Relaxed structures from a DFT study of a regular Ge-O bond near the interface of GeO2 on Ge(001)

They can include metastable forms and reference structures, such as a clean host or a free molecule. Learned potentials proposed many of the starting structures, and made any amorphous part.

A reaction's end (FGe124H7O63), relaxed in r2SCAN:
195
Lattice="11.3532 0 0 0 11.3532 0 0.4811 -0.3806 28.5721" pbc="T T T"
O 4.995 4.834 0.107
H 4.346 9.284 0.059
O 5.791 0.559 0.576
O 3.154 2.824 0.818
O 8.571 8.222 0.781
H 11.138 5.423 1.017
Ge 7.209 1.36 1.313
Ge 2.031 7.432 1.284
Ge 9.757 9.467 1.301
Ge 1.968 1.645 1.444
Ge 4.273 4.025 1.51
Ge 10.176 4.356 1.533
Ge 3.86 9.168 1.486
Ge 7.445 7.108 1.656
Ge 0.188 8.392 2.649
Ge 8.599 11.181 2.646
Ge 2.937 5.629 2.748
Ge 3.049 11.175 2.71
Ge 0.175 2.745 2.756
Ge 5.909 2.784 2.825
Ge 5.729 8.352 2.857
Ge 8.735 5.593 3.026
Ge 10.061 1.259 4.086
Ge 1.513 9.875 4.146
Ge 4.483 1.255 4.159
Ge 1.543 4.195 4.196
Ge 7.181 9.857 4.171
Ge 7.248 4.166 4.313
Ge 4.388 6.905 4.276
Ge 10.209 7.046 4.264
Ge 3.013 2.723 5.535
Ge 8.695 2.686 5.598
Ge 2.949 8.419 5.578
Ge 8.669 8.456 5.57
Ge 0.102 11.252 5.588
Ge 5.803 5.542 5.711
Ge 0.189 5.582 5.686
Ge 5.845 11.253 5.66
Ge 1.556 1.33 6.966
Ge 10.083 4.139 7.028
Ge 7.259 7.025 7.01
Ge 4.387 9.82 7.015
Ge 10.056 9.846 7.046
Ge 7.275 1.31 7.06
Ge 4.384 4.101 7.069
Ge 1.595 7.004 7.076
Ge 2.961 -0.096 8.396
Ge 0.162 2.733 8.431
Ge 8.651 5.581 8.416
Ge 5.825 8.415 8.438
Ge 8.665 -0.1 8.495
Ge 5.835 2.713 8.466
Ge 2.996 5.563 8.485
Ge 11.484 8.41 8.451
Ge 4.375 1.299 9.843
Ge 1.572 9.834 9.838
Ge 10.11 1.328 9.88
Ge 1.55 4.142 9.886
Ge 7.241 4.181 9.85
Ge 4.436 6.989 9.883
Ge 10.057 6.98 9.863
Ge 7.221 9.829 9.89
Ge 5.756 -0.117 11.274
Ge 11.531 -0.116 11.272
Ge 2.986 2.72 11.288
Ge 8.689 2.795 11.251
Ge 5.823 5.554 11.31
Ge 11.471 5.565 11.284
Ge 3 8.431 11.265
Ge 8.64 8.393 11.296
Ge 7.176 1.399 12.561
Ge 1.566 7.001 12.645
Ge 1.605 1.264 12.717
Ge 4.362 4.162 12.732
Ge 7.228 6.968 12.736
Ge 10.1 9.827 12.67
Ge 10.081 4.168 12.758
Ge 4.367 9.836 12.764
Ge 8.601 -0.019 13.885
Ge 5.796 2.724 14.102
Ge 11.557 2.692 14.092
Ge 2.907 5.585 14.127
Ge 5.768 8.373 14.141
Ge 11.56 8.405 14.101
Ge 8.661 5.604 14.191
Ge 2.976 -0.11 14.265
Ge 7.288 9.877 15.312
Ge 10.044 1.263 15.369
Ge 7.188 4.144 15.53
Ge 4.498 1.278 15.637
Ge 1.569 4.099 15.573
Ge 4.259 7.023 15.606
Ge 10.195 6.99 15.563
Ge 1.548 9.769 15.706
Ge 9.135 8.943 16.564
Ge 8.881 2.896 16.749
Ge 10.869 10.742 16.684
Ge 5.991 -0.217 16.899
Ge 3.339 3.029 16.949
Ge 11.264 5.259 16.941
Ge 5.624 5.469 16.875
O 9.714 4.41 17.106
Ge 2.938 8.382 17.265
O 4.469 4.283 17.533
H 6.875 0.626 17.817
F 11.459 2.436 17.812
H 11.265 1.544 18.158
O 6.378 6.436 18.174
O 8.402 8.839 18.19
O 8.511 2.146 18.321
H 0.426 5.479 18.345
O 10.878 0.126 18.362
Ge 4.682 9.711 18.394
O 2.759 2.346 18.471
O 2.072 7.359 18.521
O 10.673 7.461 19.33
O 3.943 11.057 19.276
O 6.793 3.916 19.56
O 5.504 8.733 19.641
O 1.139 9.666 19.646
Ge 6.365 7.215 19.744
Ge 9.205 8.38 19.667
Ge 8.296 3.022 19.808
Ge 0.971 7.927 19.771
Ge 11.135 10.727 19.933
Ge 2.7 2.948 20.103
O 9.72 3.977 20.119
O 3.895 4.192 20.338
O 1.197 3.748 20.457
O 7.967 7.461 20.454
O 9.746 9.827 20.512
Ge 5.566 4.407 20.734
Ge 4.017 0.217 20.93
O 11.599 0.673 20.958
O 5.687 6.134 20.958
O 2.941 1.569 21.144
O 8.099 1.911 21.142
O 5.663 0.672 21.317
Ge 11.021 3.868 21.279
O 1.271 7.534 21.448
O 3.53 10.22 21.913
Ge 6.631 1.894 22.099
O 10.919 5.386 22.091
O 5.943 3.505 22.186
O 10.736 2.707 22.544
Ge 11.301 1.065 22.641
O 5.711 8.405 22.579
Ge 0.453 6.7 22.77
O 10.114 -0.047 23.217
Ge 4.452 9.488 23.192
O 3.434 2.866 23.641
O 10.475 7.541 23.592
O 1.339 0.964 23.694
O 7.046 1.502 23.731
O 7.734 6.415 23.699
Ge 6.145 7.168 23.771
O 1.736 6.24 23.873
O 4.702 6.132 23.965
H 3.946 3.569 24.059
O 3.253 8.618 24.118
O 5.063 10.823 24.146
Ge 3.212 6.926 24.549
Ge 6.606 0.084 24.642
Ge 2.128 2.235 24.605
Ge 9.267 6.722 24.6
O 7.967 10.337 24.608
Ge 9.569 -0.298 24.87
O 0.982 3.521 24.876
O 10.064 5.243 25.101
O 6.062 8.234 25.174
O 10.514 9.76 25.538
H 9.557 0.964 25.706
O 2.818 1.52 26.041
Ge 11.249 4.3 25.982
O 8.766 7.626 26.028
O 6.461 0.664 26.288
O 3.105 6.685 26.28
Ge 7.122 8.007 26.531
O 1.722 10.174 26.477
O 10.382 3.002 26.794
O 0.472 7.713 26.898
Ge 11.546 9.432 26.881
Ge 2.673 0.14 27.084
O 0.878 5.089 27.208
O 6.41 6.6 27.272
Ge 1.753 6.615 27.424
O 4.22 10.758 27.445
O 6.934 9.448 27.507
Ge 5.959 10.928 27.548
O 8.112 4.338 27.653
Ge 9.356 3.219 28.213
Ge 6.948 5.405 28.44
O 10.809 9.905 28.402
O 1.789 0.625 28.513
O 8.61 1.643 28.518

A reaction's end (FGe124H7O63), relaxed in r2SCAN:
195
Lattice="11.3532 0 0 0 11.3532 0 0.4811 -0.3806 28.5721" pbc="T T T"
O 4.998 4.813 0.105
H 4.329 9.274 0.051
O 5.782 0.558 0.588
O 3.154 2.813 0.818
O 8.569 8.217 0.782
H 11.136 5.415 1.012
Ge 7.209 1.357 1.31
Ge 2.025 7.421 1.282
Ge 9.754 9.457 1.311
Ge 1.958 1.638 1.433
Ge 4.273 4.013 1.51
Ge 10.172 4.346 1.524
Ge 3.851 9.155 1.48
Ge 7.442 7.098 1.65
Ge 8.594 11.174 2.645
Ge 0.169 2.736 2.749
Ge 2.935 5.618 2.743
Ge 0.185 8.377 2.651
Ge 3.039 11.164 2.697
Ge 5.908 2.774 2.826
Ge 5.724 8.341 2.849
Ge 8.73 5.581 3.019
Ge 4.477 1.241 4.15
Ge 10.059 1.247 4.083
Ge 1.51 9.863 4.141
Ge 1.54 4.182 4.188
Ge 7.175 9.845 4.164
Ge 7.249 4.155 4.311
Ge 4.386 6.894 4.271
Ge 10.205 7.029 4.261
Ge 3.009 2.709 5.527
Ge 8.695 2.672 5.595
Ge 2.947 8.406 5.573
Ge 8.664 8.442 5.562
Ge 0.099 11.236 5.582
Ge 5.8 5.529 5.706
Ge 0.188 5.566 5.68
Ge 5.839 11.239 5.652
Ge 1.556 1.313 6.958
Ge 10.089 4.12 7.025
Ge 7.258 7.011 7.004
Ge 4.385 9.806 7.01
Ge 10.053 9.83 7.038
Ge 7.271 1.293 7.053
Ge 4.382 4.086 7.061
Ge 1.593 6.989 7.068
Ge 2.962 -0.108 8.39
Ge 0.165 2.709 8.428
Ge 8.654 5.564 8.403
Ge 5.823 8.401 8.432
Ge 11.482 8.394 8.442
Ge 5.832 2.696 8.459
Ge 2.994 5.547 8.476
Ge 8.662 11.236 8.488
Ge 4.375 1.284 9.843
Ge 7.246 4.163 9.834
Ge 1.571 9.821 9.824
Ge 10.106 1.306 9.877
Ge 1.562 4.113 9.878
Ge 4.432 6.973 9.874
Ge 10.057 6.959 9.853
Ge 7.218 9.814 9.885
Ge 8.682 2.775 11.242
Ge 2.999 8.423 11.25
Ge 5.756 -0.131 11.276
Ge 11.534 -0.137 11.267
Ge 3.001 2.705 11.302
Ge 5.828 5.534 11.289
Ge 11.476 5.532 11.262
Ge 8.636 8.372 11.283
Ge 7.171 1.388 12.57
Ge 1.577 6.965 12.606
Ge 1.611 1.242 12.716
Ge 4.407 4.141 12.74
Ge 10.085 4.14 12.741
Ge 7.213 6.953 12.721
Ge 10.106 9.789 12.653
Ge 4.357 9.828 12.761
Ge 8.607 -0.048 13.857
Ge 11.559 2.672 14.086
Ge 2.955 5.596 14.091
Ge 11.552 8.332 14.063
Ge 5.752 8.354 14.134
Ge 5.822 2.709 14.16
Ge 8.653 5.578 14.155
Ge 2.973 -0.126 14.277
Ge 7.276 9.865 15.279
Ge 10.032 1.232 15.353
Ge 1.615 4.112 15.497
Ge 10.157 6.948 15.536
Ge 7.233 4.159 15.577
Ge 4.254 7.026 15.637
Ge 1.502 9.719 15.643
Ge 4.479 1.282 15.689
Ge 9.104 8.914 16.54
Ge 10.848 10.702 16.642
Ge 8.928 2.864 16.782
Ge 6.01 -0.223 16.886
Ge 11.332 5.264 16.881
Ge 5.636 5.475 16.908
Ge 3.298 3.07 16.986
F 2.076 0.541 17.266
O 10.081 4.084 17.299
Ge 2.91 8.431 17.274
O 4.5 4.268 17.552
H 1.309 0.575 17.849
H 6.92 0.604 17.793
O 8.334 8.761 18.14
H 0.536 5.657 18.231
O 6.395 6.417 18.222
O 11.149 0.167 18.262
O 8.519 2.116 18.349
Ge 4.682 9.744 18.386
O 2.376 2.79 18.482
O 2.068 7.473 18.595
O 4.015 -0.226 19.269
O 10.671 7.583 19.356
O 6.844 3.919 19.601
Ge 9.175 8.47 19.638
O 5.463 8.737 19.637
Ge 8.333 2.997 19.841
Ge 6.372 7.251 19.765
Ge 0.963 8.02 19.847
O 1.14 9.76 19.876
Ge 11.125 10.847 19.89
Ge 2.657 3.071 20.176
O 9.765 3.94 20.158
O 9.646 10.015 20.332
O 3.965 4.197 20.364
O 7.961 7.567 20.484
O 1.251 3.881 20.799
Ge 5.626 4.432 20.773
Ge 4.018 0.266 20.929
O 11.461 0.834 20.92
O 5.74 6.159 20.997
O 2.889 1.582 21.053
O 8.112 1.897 21.179
O 5.642 0.741 21.362
Ge 10.978 3.905 21.414
O 1.254 7.497 21.485
O 3.53 10.265 21.905
Ge 6.65 1.925 22.143
O 6 3.551 22.239
O 10.789 5.435 22.193
Ge 11.236 1.097 22.642
O 5.701 8.436 22.584
O 10.637 2.733 22.66
Ge 0.41 6.721 22.82
O 10.118 -0.092 23.206
Ge 4.436 9.517 23.188
O 1.312 0.986 23.645
O 3.424 2.852 23.601
O 10.458 7.597 23.65
O 7.718 6.436 23.711
O 7.054 1.512 23.77
Ge 6.126 7.189 23.77
O 1.7 6.257 23.914
H 3.929 3.568 24.007
O 4.677 6.157 23.954
O 3.227 8.639 24.095
O 5.045 10.839 24.161
Ge 3.192 6.952 24.55
Ge 2.112 2.238 24.572
Ge 9.247 6.74 24.623
O 7.949 10.333 24.61
Ge 6.593 0.086 24.66
Ge 9.554 -0.303 24.861
O 0.993 3.542 24.87
O 10.055 5.264 25.121
O 6.033 8.241 25.184
O 10.48 9.768 25.573
H 9.546 0.983 25.662
O 2.807 1.509 26.001
Ge 11.249 4.309 25.977
O 8.736 7.628 26.056
O 6.453 0.66 26.306
O 3.101 6.727 26.285
Ge 7.088 8.005 26.543
O 1.707 10.178 26.471
O 10.385 3.005 26.783
O 0.456 7.718 26.915
Ge 11.535 9.437 26.895
Ge 2.657 0.149 27.069
O 0.885 5.092 27.202
O 6.38 6.592 27.278
Ge 1.747 6.624 27.423
O 6.905 9.441 27.523
O 4.199 10.771 27.459
O 8.11 4.337 27.642
Ge 5.939 10.926 27.563
Ge 9.353 3.216 28.201
Ge 6.942 5.396 28.434
O 10.819 9.91 28.426
O 1.771 0.652 28.491
O 8.604 1.64 28.51

A reaction's end (FGe124H7O63), relaxed in r2SCAN:
195
Lattice="11.3532 0 0 0 11.3532 0 0.4811 -0.3806 28.5721" pbc="T T T"
O 1.298 0.977 0.005
O 5.017 4.821 0.111
H 4.399 9.247 0.086
O 5.821 0.55 0.597
O 3.152 2.822 0.846
O 8.573 8.226 0.789
H 11.167 5.447 1.094
Ge 7.214 1.376 1.342
Ge 2.034 7.448 1.282
Ge 9.767 9.474 1.281
Ge 1.964 1.651 1.486
Ge 4.277 4.029 1.515
Ge 3.871 9.17 1.5
Ge 10.189 4.371 1.556
Ge 7.445 7.114 1.664
Ge 0.19 8.402 2.647
Ge 8.612 11.185 2.645
Ge 2.938 5.64 2.743
Ge 3.057 11.178 2.726
Ge 0.171 2.753 2.782
Ge 5.902 2.789 2.844
Ge 5.732 8.353 2.875
Ge 8.73 5.597 3.036
Ge 10.062 1.258 4.098
Ge 4.484 1.258 4.174
Ge 1.548 4.207 4.2
Ge 1.514 9.877 4.151
Ge 7.187 9.864 4.171
Ge 7.248 4.169 4.325
Ge 4.386 6.904 4.283
Ge 10.208 7.054 4.263
Ge 3.01 2.728 5.538
Ge 8.694 2.686 5.606
Ge 2.946 8.418 5.582
Ge 8.667 8.46 5.569
Ge 0.102 11.251 5.594
Ge 5.797 5.542 5.718
Ge 0.189 5.59 5.685
Ge 5.85 11.255 5.664
Ge 1.553 1.336 6.966
Ge 10.087 4.142 7.028
Ge 7.254 7.03 7.007
Ge 4.385 9.823 7.014
Ge 10.05 9.846 7.046
Ge 7.271 1.31 7.066
Ge 4.379 4.102 7.073
Ge 1.588 7.009 7.079
Ge 2.955 -0.092 8.391
Ge 0.163 2.734 8.436
Ge 8.648 5.583 8.405
Ge 5.818 8.417 8.437
Ge 8.658 -0.104 8.496
Ge 5.827 2.711 8.466
Ge 2.987 5.564 8.482
Ge 11.473 8.411 8.45
Ge 4.364 1.3 9.842
Ge 7.238 4.183 9.834
Ge 1.558 9.841 9.826
Ge 10.106 1.321 9.873
Ge 1.552 4.145 9.891
Ge 4.423 6.991 9.876
Ge 10.043 6.98 9.861
Ge 7.211 9.828 9.893
Ge 8.68 2.789 11.228
Ge 2.979 8.436 11.247
Ge 5.737 -0.12 11.272
Ge 11.52 -0.122 11.273
Ge 2.991 2.724 11.297
Ge 5.819 5.553 11.289
Ge 11.459 5.565 11.277
Ge 8.628 8.391 11.299
Ge 7.171 1.396 12.541
Ge 1.547 7.011 12.631
Ge 1.592 1.27 12.707
Ge 4.392 4.161 12.733
Ge 10.069 4.153 12.733
Ge 7.194 6.97 12.728
Ge 10.092 9.815 12.675
Ge 4.332 9.834 12.753
Ge 8.575 -0.031 13.866
Ge 5.834 2.718 14.115
Ge 11.538 2.691 14.082
Ge 2.917 5.604 14.079
Ge 8.641 5.585 14.147
Ge 5.717 8.366 14.133
Ge 11.538 8.387 14.122
Ge 2.951 -0.102 14.254
Ge 7.246 9.865 15.279
Ge 10.013 1.254 15.352
Ge 1.586 4.125 15.503
Ge 10.134 6.941 15.546
Ge 4.501 1.272 15.611
Ge 7.218 4.159 15.564
Ge 4.201 7.033 15.615
Ge 1.514 9.795 15.712
Ge 9.063 8.894 16.526
Ge 10.779 10.69 16.644
Ge 8.928 2.898 16.795
Ge 5.588 5.464 16.843
Ge 5.992 -0.207 16.885
Ge 3.325 3.028 16.878
Ge 11.32 5.287 16.908
Ge 2.902 8.464 17.278
O 10.088 4.093 17.358
O 4.448 4.267 17.52
H 6.895 0.657 17.764
O 6.408 6.422 18.097
O 8.307 8.889 18.14
H 0.544 5.732 18.231
O 2.568 2.336 18.315
O 10.464 -0.097 18.364
H 9.853 0.671 18.368
O 8.613 2.058 18.359
Ge 4.671 9.748 18.381
O 1.992 7.632 18.614
O 10.6 7.664 19.335
O 3.88 11.053 19.265
O 6.783 3.792 19.489
O 5.456 8.712 19.593
Ge 6.319 7.193 19.672
Ge 9.085 8.505 19.661
O 0.89 9.965 19.728
Ge 0.857 8.215 19.828
Ge 8.273 2.901 19.875
Ge 2.555 2.863 19.982
F 10.669 1.3 20.245
O 1.094 3.781 20.182
O 3.876 3.948 20.284
O 9.58 3.942 20.33
O 7.9 7.46 20.395
Ge 10.897 10.906 20.399
Ge 5.529 4.334 20.621
O 9.423 9.946 20.582
O 5.552 6.07 20.78
Ge 3.82 0.199 20.93
O 2.575 1.433 21.002
O 7.946 1.77 21.161
O 5.399 0.831 21.312
Ge 11.063 3.818 21.252
O 1.189 7.696 21.462
O 3.474 10.15 21.892
O 11.006 5.371 22.016
Ge 6.482 1.923 22.125
O 5.961 3.595 22.146
O 11.404 11.032 22.077
O 11.192 2.681 22.535
O 5.671 8.346 22.572
Ge 0.441 6.725 22.727
Ge 11.333 1.05 23.128
Ge 4.416 9.447 23.177
O 10.448 7.511 23.574
O 3.543 2.829 23.723
O 7.72 6.387 23.728
O 6.843 1.565 23.767
O 1.74 6.241 23.803
Ge 6.133 7.147 23.796
O 1.48 0.947 24.021
H 4.025 3.617 24.002
O 4.699 6.103 23.992
O 5.034 10.786 24.11
O 9.978 0.983 24.211
O 3.254 8.592 24.158
Ge 3.193 6.891 24.543
Ge 6.544 0.096 24.643
Ge 9.269 6.697 24.603
O 7.965 10.428 24.619
Ge 2.266 2.292 24.782
O 1.154 3.62 25.022
O 10.082 5.223 25.104
O 6.076 8.241 25.176
Ge 9.419 -0.197 25.364
O 10.581 9.854 25.489
Ge 11.269 4.31 26.02
O 8.785 7.641 26.02
O 2.974 1.626 26.244
O 6.369 0.659 26.296
O 3.081 6.593 26.267
Ge 7.139 8.01 26.53
O 1.765 10.228 26.491
H 9.114 0.452 26.689
O 10.408 2.997 26.815
O 0.524 7.753 26.827
Ge 11.588 9.465 26.845
Ge 2.709 0.17 27.153
O 0.779 5.15 27.307
O 6.42 6.607 27.277
Ge 1.744 6.628 27.425
O 6.966 9.457 27.503
O 4.217 10.722 27.551
Ge 5.955 10.915 27.576
O 8.145 4.372 27.658
Ge 9.382 3.249 28.225
Ge 6.957 5.412 28.443
O 10.809 9.889 28.369
O 8.609 1.692 28.564

A reaction's end (FGe124H7O63), relaxed in r2SCAN:
195
Lattice="11.3532 0 0 0 11.3532 0 0.4811 -0.3806 28.5721" pbc="T T T"
O 5.011 4.825 0.108
H 4.36 9.271 0.06
O 5.792 0.558 0.594
O 3.165 2.822 0.82
O 8.58 8.224 0.787
H 11.149 5.42 1.016
Ge 7.216 1.363 1.313
Ge 2.034 7.431 1.283
Ge 9.764 9.468 1.311
Ge 1.972 1.646 1.44
Ge 4.284 4.023 1.512
Ge 10.186 4.351 1.529
Ge 3.868 9.162 1.485
Ge 7.455 7.106 1.659
Ge 8.608 11.185 2.65
Ge 2.947 5.629 2.746
Ge 0.198 8.391 2.655
Ge 3.057 11.173 2.702
Ge 0.184 2.744 2.757
Ge 5.92 2.784 2.83
Ge 5.739 8.349 2.859
Ge 8.747 5.589 3.024
Ge 10.075 1.257 4.089
Ge 1.527 9.874 4.147
Ge 4.493 1.251 4.155
Ge 1.556 4.193 4.193
Ge 7.191 9.855 4.171
Ge 7.264 4.164 4.316
Ge 4.4 6.902 4.277
Ge 10.221 7.04 4.265
Ge 3.026 2.72 5.532
Ge 8.712 2.684 5.602
Ge 2.964 8.417 5.58
Ge 8.682 8.453 5.568
Ge 0.117 11.249 5.59
Ge 5.817 5.54 5.712
Ge 0.205 5.579 5.685
Ge 5.857 11.251 5.658
Ge 1.574 1.328 6.967
Ge 10.107 4.133 7.031
Ge 7.276 7.022 7.01
Ge 4.404 9.818 7.016
Ge 10.071 9.841 7.044
Ge 7.288 1.304 7.058
Ge 4.399 4.096 7.067
Ge 1.61 7 7.074
Ge 2.982 -0.095 8.396
Ge 0.186 2.727 8.439
Ge 8.674 5.578 8.412
Ge 0.148 8.406 8.449
Ge 5.845 8.414 8.44
Ge 8.68 -0.106 8.492
Ge 5.851 2.707 8.464
Ge 3.013 5.559 8.482
Ge 4.396 1.295 9.85
Ge 7.266 4.173 9.839
Ge 1.592 9.832 9.83
Ge 10.127 1.316 9.878
Ge 1.581 4.137 9.893
Ge 4.454 6.985 9.878
Ge 10.077 6.976 9.864
Ge 7.242 9.826 9.895
Ge 8.706 2.785 11.244
Ge 0.196 -0.129 11.27
Ge 5.777 -0.12 11.284
Ge 3.021 2.718 11.305
Ge 5.852 5.549 11.292
Ge 11.498 5.562 11.283
Ge 3.023 8.435 11.256
Ge 8.665 8.392 11.299
Ge 7.206 1.39 12.573
Ge 1.596 7.005 12.635
Ge 1.621 1.254 12.71
Ge 4.427 4.157 12.738
Ge 10.103 4.155 12.742
Ge 7.237 6.969 12.724
Ge 10.133 9.81 12.681
Ge 4.383 9.831 12.77
Ge 8.631 -0.035 13.889
Ge 5.854 2.719 14.141
Ge 11.571 2.681 14.082
Ge 2.974 5.61 14.092
Ge 5.786 8.366 14.147
Ge 11.59 8.382 14.12
Ge 8.678 5.597 14.156
Ge 2.978 -0.12 14.264
Ge 7.319 9.858 15.311
Ge 10.069 1.245 15.379
Ge 1.628 4.118 15.486
Ge 4.507 1.262 15.633
Ge 7.261 4.163 15.568
Ge 4.279 7.033 15.631
Ge 10.184 6.958 15.551
Ge 1.557 9.769 15.726
Ge 9.171 8.932 16.567
Ge 10.888 10.754 16.726
Ge 8.962 2.891 16.788
Ge 6.038 -0.196 16.874
Ge 3.339 3.042 16.913
Ge 11.359 5.266 16.887
Ge 5.644 5.458 16.886
Ge 2.977 8.434 17.295
O 10.115 4.093 17.356
O 4.484 4.264 17.54
H 6.928 0.729 17.689
H 0.615 5.649 18.215
O 6.441 6.393 18.18
O 8.43 8.768 18.177
O 8.481 2.152 18.338
O 10.798 0.123 18.362
O 2.525 2.467 18.381
Ge 4.745 9.761 18.402
O 2.128 7.436 18.578
O 4.006 -0.235 19.274
O 10.708 7.487 19.33
O 6.678 3.848 19.549
O 5.447 8.684 19.628
Ge 6.375 7.213 19.73
Ge 9.218 8.387 19.683
O 1.166 9.737 19.685
Ge 8.198 3.001 19.823
Ge 0.987 7.996 19.799
F 7.375 10.844 19.8
Ge 11.114 10.762 19.915
Ge 2.568 2.95 20.055
H 7.619 0.249 20.307
O 9.533 4.009 20.276
O 1.058 3.743 20.409
O 3.811 4.138 20.361
O 7.965 7.463 20.46
O 9.813 9.777 20.574
Ge 5.482 4.413 20.719
Ge 3.914 0.23 20.939
O 5.634 6.135 20.914
O 11.475 0.729 20.961
O 2.773 1.538 21.058
O 7.914 1.789 21.082
Ge 10.933 3.888 21.319
O 5.478 0.754 21.498
O 1.271 7.574 21.474
O 3.469 10.211 21.909
O 10.901 5.422 22.101
Ge 6.519 1.954 22.175
O 5.939 3.599 22.21
O 10.675 2.731 22.594
O 5.686 8.423 22.586
Ge 11.239 1.081 22.654
Ge 0.441 6.733 22.779
O 10.048 -0.015 23.25
Ge 4.419 9.504 23.189
O 3.413 2.83 23.604
O 10.463 7.566 23.61
O 1.291 0.965 23.689
O 7.717 6.435 23.703
O 7.003 1.548 23.78
Ge 6.125 7.187 23.778
O 1.717 6.252 23.883
H 3.883 3.585 23.979
O 4.682 6.148 23.962
O 3.231 8.632 24.127
O 5.023 10.829 24.165
Ge 2.106 2.227 24.59
Ge 9.253 6.734 24.603
Ge 3.195 6.939 24.554
O 7.922 10.36 24.63
Ge 6.56 0.105 24.665
Ge 9.525 -0.28 24.904
O 0.997 3.541 24.876
O 10.052 5.25 25.096
O 6.039 8.24 25.189
O 10.482 9.779 25.557
H 9.51 0.972 25.754
O 2.814 1.509 26.017
Ge 11.244 4.31 25.973
O 8.751 7.633 26.034
O 6.417 0.679 26.311
O 3.095 6.697 26.285
Ge 7.108 8.014 26.539
O 1.706 10.182 26.476
O 10.384 3.006 26.782
O 0.459 7.723 26.899
Ge 11.531 9.441 26.886
Ge 2.66 0.146 27.081
O 0.864 5.1 27.205
O 6.403 6.606 27.287
Ge 1.74 6.625 27.424
O 6.925 9.457 27.512
O 4.198 10.762 27.478
O 8.126 4.35 27.649
Ge 5.938 10.93 27.569
Ge 9.362 3.221 28.206
Ge 6.956 5.407 28.442
O 10.815 9.913 28.416
O 1.778 0.653 28.504
O 8.606 1.648 28.511
